Relaxed structures from a DFT study of these cases:
- the reaction Hf* + PMe3(g) → Hf(PMe3)* at a top Hf atom (originally bonded to 5 F and 1 O) on amorphous HfO2 with 6.7 F per nm²
- the reaction Hf(PMe3)* + 4 F* → Hf vacancy + HfF4(PMe3)(g) at a top Hf atom (originally bonded to 5 F and 1 O) on amorphous HfO2 with 6.7 F per nm²
- the reaction Hf* + 4 F* → Hf vacancy + HfF4(g) at a top Hf atom (originally bonded to 5 F and 1 O) on amorphous HfO2 with 6.7 F per nm²
- the reaction Hf* + 4 F* + PMe3(g) → Hf vacancy + HfF4(PMe3)(g) at a top Hf atom (originally bonded to 5 F and 1 O) on amorphous HfO2 with 6.7 F per nm²
- a top Hf atom (originally bonded to 5 F and 1 O) carrying 1 PMe3 on amorphous HfO2 with 6.7 F per nm²

They can include metastable forms and reference structures, such as a clean host or a free molecule. Learned potentials proposed many of the starting structures, and made any amorphous part.

A slab (C3F8H15Hf28O55P), relaxed in r2SCAN+rVV10 with the first 49 atoms held:
110
Lattice="11.0452 0 0 -0.3012 10.8186 0 0 0 32.5" pbc="T T F"
H 3.936 6.808 6
O 4.147 7.473 6.655
H 0.503 1.544 7.021
H 2.618 3.776 7.005
O 1.034 0.885 7.479
O 1.971 3.436 7.627
H 6.892 8.544 7.691
O 1.544 9.102 7.869
O 9.528 8.735 8.066
Hf 3.057 7.979 8.209
H 4.377 10.627 8.22
O 2.018 6.307 8.3
O 4.565 9.685 8.312
O 6.901 8.257 8.61
Hf -0.088 9.996 8.559
O 10.165 4.413 8.75
Hf 2.333 1.742 8.914
O 4.261 1.958 8.916
Hf 1.026 4.792 8.981
H 6.879 6.044 8.958
O 9.872 0.572 9.287
O 6.962 5.309 9.578
O 7.571 2.533 9.751
Hf 8.725 8.243 9.782
O 1.72 0.124 9.932
Hf 5.617 9.168 10.042
O 1.548 3.061 10.13
Hf 8.717 4.309 10.109
O 3.958 7.954 10.117
Hf 5.618 2.347 10.356
O 9.403 6.454 10.389
O 10.53 9.066 10.431
O 5.564 0.263 10.567
Hf 8.797 1.012 10.78
O 7.66 9.826 10.836
O 0.983 5.385 10.872
O 5.046 4.194 10.951
O 6.887 7.56 10.973
O 9.74 2.813 11.216
Hf 6.206 5.764 11.69
O 1.466 8.172 11.661
Hf 0.733 10.249 11.7
Hf -0.152 6.857 11.828
Hf 0.517 3.438 11.92
O 7.726 4.499 11.956
O 4.279 2.079 12.061
O 6.846 1.814 12.203
Hf 3.387 7.977 12.179
O 5.192 9.052 12.168
O 9.942 0.169 12.275
O 0.964 1.468 12.344
O 4.182 6.126 12.318
Hf 5.168 0.31 12.625
O 10.305 5.037 12.589
O 2.773 10.189 12.566
Hf 4.059 4.015 12.818
O 9.414 8.113 12.797
Hf 7.377 8.669 12.772
O 2.098 3.81 13.136
O 6.815 6.837 13.444
O 6.692 10.457 13.498
Hf 7.44 3.143 13.608
O 5.786 4.316 13.704
O 0.434 9.912 13.74
O 0.418 6.868 13.898
Hf 10.766 1.058 13.991
O -0.063 3.143 14.229
O 3.019 8.137 14.237
O 8.832 1.711 14.285
O 4.433 0.12 14.526
Hf 10.275 5.151 14.567
Hf 10.1 8.585 14.748
Hf 2.226 10.09 14.745
O 8.346 4.657 14.763
O 3.216 5.226 14.797
O 7.899 8.738 14.875
O 6.518 1.848 15.049
O 1.597 1.245 15.082
O 3.963 2.894 15.067
Hf 1.873 3.34 15.109
Hf 7.888 0.116 15.155
Hf 1.925 6.84 15.346
Hf 7.4 6.449 15.39
O 9.601 10.512 15.393
O 9.457 6.801 15.527
F 5.271 6.604 15.718
O 0.821 5.04 15.785
O 1.006 8.613 15.847
Hf 4.881 1.368 16.013
Hf 4.443 4.769 16.32
F 6.483 4.679 16.38
F 3.104 10.806 16.702
F 6.195 10.814 16.712
F 2.693 3.768 17.042
F 3.017 6.422 17.031
F 7.355 7.098 17.232
F 5.022 2.845 17.447
H 5.679 7.746 18.669
P 4.9 5.5 18.917
H 3.932 7.7 18.986
H 7.281 5.402 19.054
C 4.897 7.279 19.267
H 6.552 3.829 19.435
C 6.475 4.905 19.594
H 2.647 5.172 19.685
H 3.626 3.721 19.922
C 3.622 4.808 20.01
H 5.083 7.461 20.328
H 6.554 5.127 20.66
H 3.793 5.093 21.05

A slab (C3F8H15Hf28O55P), relaxed in r2SCAN+rVV10 with the first 49 atoms held:
110
Lattice="11.0452 0 0 -0.3012 10.8186 0 0 0 32.5" pbc="T T F"
H 3.936 6.808 6
O 4.147 7.473 6.655
H 0.503 1.544 7.021
H 2.618 3.776 7.005
O 1.034 0.885 7.479
O 1.971 3.436 7.627
H 6.892 8.544 7.691
O 1.544 9.102 7.869
O 9.528 8.735 8.066
Hf 3.057 7.979 8.209
H 4.377 10.627 8.22
O 2.018 6.307 8.3
O 4.565 9.685 8.312
O 6.901 8.257 8.61
Hf -0.088 9.996 8.559
O 10.165 4.413 8.75
Hf 2.333 1.742 8.914
O 4.261 1.958 8.916
Hf 1.026 4.792 8.981
H 6.879 6.044 8.958
O 9.872 0.572 9.287
O 6.962 5.309 9.578
O 7.571 2.533 9.751
Hf 8.725 8.243 9.782
O 1.72 0.124 9.932
Hf 5.617 9.168 10.042
O 1.548 3.061 10.13
Hf 8.717 4.309 10.109
O 3.958 7.954 10.117
Hf 5.618 2.347 10.356
O 9.403 6.454 10.389
O 10.53 9.066 10.431
O 5.564 0.263 10.567
Hf 8.797 1.012 10.78
O 7.66 9.826 10.836
O 0.983 5.385 10.872
O 5.046 4.194 10.951
O 6.887 7.56 10.973
O 9.74 2.813 11.216
Hf 6.206 5.764 11.69
O 1.466 8.172 11.661
Hf 0.733 10.249 11.7
Hf -0.152 6.857 11.828
Hf 0.517 3.438 11.92
O 7.726 4.499 11.956
O 4.279 2.079 12.061
O 6.846 1.814 12.203
Hf 3.387 7.977 12.179
O 5.192 9.052 12.168
O 9.949 0.188 12.267
O 0.978 1.5 12.356
O 4.177 6.145 12.356
Hf 5.153 0.319 12.65
O 10.3 5.042 12.611
O 2.769 10.196 12.584
Hf 7.388 8.705 12.745
Hf 4.036 3.967 12.804
O 9.404 8.119 12.821
O 2.05 4.112 13.198
O 6.857 6.835 13.382
O 6.697 10.461 13.51
Hf 7.387 3.175 13.61
O 5.777 4.391 13.637
O 0.411 9.896 13.731
O 0.393 6.86 13.942
Hf 10.739 1.062 14.001
O 2.978 8.097 14.234
O 8.803 1.775 14.334
O -0.041 3.145 14.258
O 3.799 2.762 14.547
O 4.438 0.135 14.556
Hf 10.295 5.137 14.597
O 8.312 4.729 14.737
Hf 10.125 8.6 14.777
Hf 2.22 10.108 14.756
O 7.847 8.666 14.918
O 1.541 1.179 15.032
O 6.414 1.907 15.017
Hf 1.914 3.319 15.138
Hf 7.797 0.218 15.179
Hf 7.453 6.576 15.239
O 3.338 5.215 15.438
Hf 1.931 6.843 15.405
O 9.518 10.508 15.361
O 9.458 6.815 15.63
O 0.847 5.026 15.844
F 5.473 7.087 15.759
Hf 4.62 1.64 15.91
O 0.957 8.618 15.863
F 3.382 0.018 16.664
F 6.518 0.098 16.76
F 2.847 2.622 16.863
F 5.206 3.48 16.878
F 6.764 5.429 16.854
Hf 4.601 5.491 16.945
F 3.07 7.073 17.116
H 7.111 8.633 17.502
H 4.365 9.356 18.126
H 7.926 7.321 18.4
C 7.167 8.104 18.457
F 3.749 4.927 18.563
P 5.535 7.371 18.818
C 4.472 8.82 19.069
H 7.463 8.825 19.221
H 3.48 8.488 19.376
H 4.891 9.488 19.824
H 6.473 5.861 20.453
C 5.743 6.67 20.486
H 4.79 6.251 20.807
H 6.075 7.426 21.2

A slab (C3F8H15Hf28O55P), relaxed in r2SCAN+rVV10 with the first 49 atoms held:
110
Lattice="11.0452 0 0 -0.3012 10.8186 0 0 0 32.5" pbc="T T F"
H 3.936 6.808 6
O 4.147 7.473 6.655
H 0.503 1.544 7.021
H 2.618 3.776 7.005
O 1.034 0.885 7.479
O 1.971 3.436 7.627
H 6.892 8.544 7.691
O 1.544 9.102 7.869
O 9.528 8.735 8.066
Hf 3.057 7.979 8.209
H 4.377 10.627 8.22
O 2.018 6.307 8.3
O 4.565 9.685 8.312
O 6.901 8.257 8.61
Hf -0.088 9.996 8.559
O 10.165 4.413 8.75
Hf 2.333 1.742 8.914
O 4.261 1.958 8.916
Hf 1.026 4.792 8.981
H 6.879 6.044 8.958
O 9.872 0.572 9.287
O 6.962 5.309 9.578
O 7.571 2.533 9.751
Hf 8.725 8.243 9.782
O 1.72 0.124 9.932
Hf 5.617 9.168 10.042
O 1.548 3.061 10.13
Hf 8.717 4.309 10.109
O 3.958 7.954 10.117
Hf 5.618 2.347 10.356
O 9.403 6.454 10.389
O 10.53 9.066 10.431
O 5.564 0.263 10.567
Hf 8.797 1.012 10.78
O 7.66 9.826 10.836
O 0.983 5.385 10.872
O 5.046 4.194 10.951
O 6.887 7.56 10.973
O 9.74 2.813 11.216
Hf 6.206 5.764 11.69
O 1.466 8.172 11.661
Hf 0.733 10.249 11.7
Hf -0.152 6.857 11.828
Hf 0.517 3.438 11.92
O 7.726 4.499 11.956
O 4.279 2.079 12.061
O 6.846 1.814 12.203
Hf 3.387 7.977 12.179
O 5.192 9.052 12.168
O 9.973 0.195 12.254
O 1.011 1.504 12.37
O 4.184 6.152 12.353
O 10.301 5.044 12.617
O 2.788 10.205 12.591
Hf 5.138 0.32 12.698
Hf 7.375 8.715 12.745
Hf 4.022 3.978 12.796
O 9.406 8.116 12.804
O 2.035 4.158 13.184
O 6.854 6.845 13.388
Hf 7.403 3.176 13.609
O 5.781 4.37 13.627
O 6.64 10.437 13.559
O 0.411 9.885 13.686
O 0.396 6.877 13.944
Hf 10.769 1.073 13.999
O 2.986 8.099 14.212
O 8.845 1.782 14.293
O -0.022 3.147 14.264
O 3.765 2.827 14.523
Hf 10.304 5.143 14.6
O 4.347 0.187 14.699
O 8.317 4.742 14.74
Hf 2.198 10.086 14.659
Hf 10.138 8.589 14.755
O 7.909 8.682 14.895
O 1.572 1.142 15.081
O 6.492 1.878 15.101
Hf 1.915 3.335 15.135
Hf 7.9 0.196 15.19
Hf 7.479 6.604 15.245
O 9.601 10.51 15.334
O 3.371 5.323 15.444
Hf 1.946 6.854 15.412
O 9.484 6.82 15.637
O 0.863 5.05 15.838
F 5.522 7.193 15.768
O 0.997 8.673 15.833
Hf 4.696 1.816 15.961
F 5.234 3.652 16.842
F 2.821 2.752 16.861
F 6.794 5.534 16.885
Hf 4.615 5.638 16.968
F 6.892 10.808 16.983
F 3.086 7.199 17.107
F 4.32 0.588 17.415
H 7.249 8.692 17.748
H 4.569 9.522 18.446
F 3.726 5.034 18.547
H 7.973 7.248 18.523
C 7.258 8.064 18.642
P 5.589 7.389 18.922
C 4.58 8.845 19.301
H 3.556 8.529 19.501
H 7.575 8.692 19.478
H 4.977 9.378 20.167
H 6.418 5.663 20.398
C 5.743 6.513 20.511
H 4.764 6.13 20.796
H 6.124 7.174 21.291
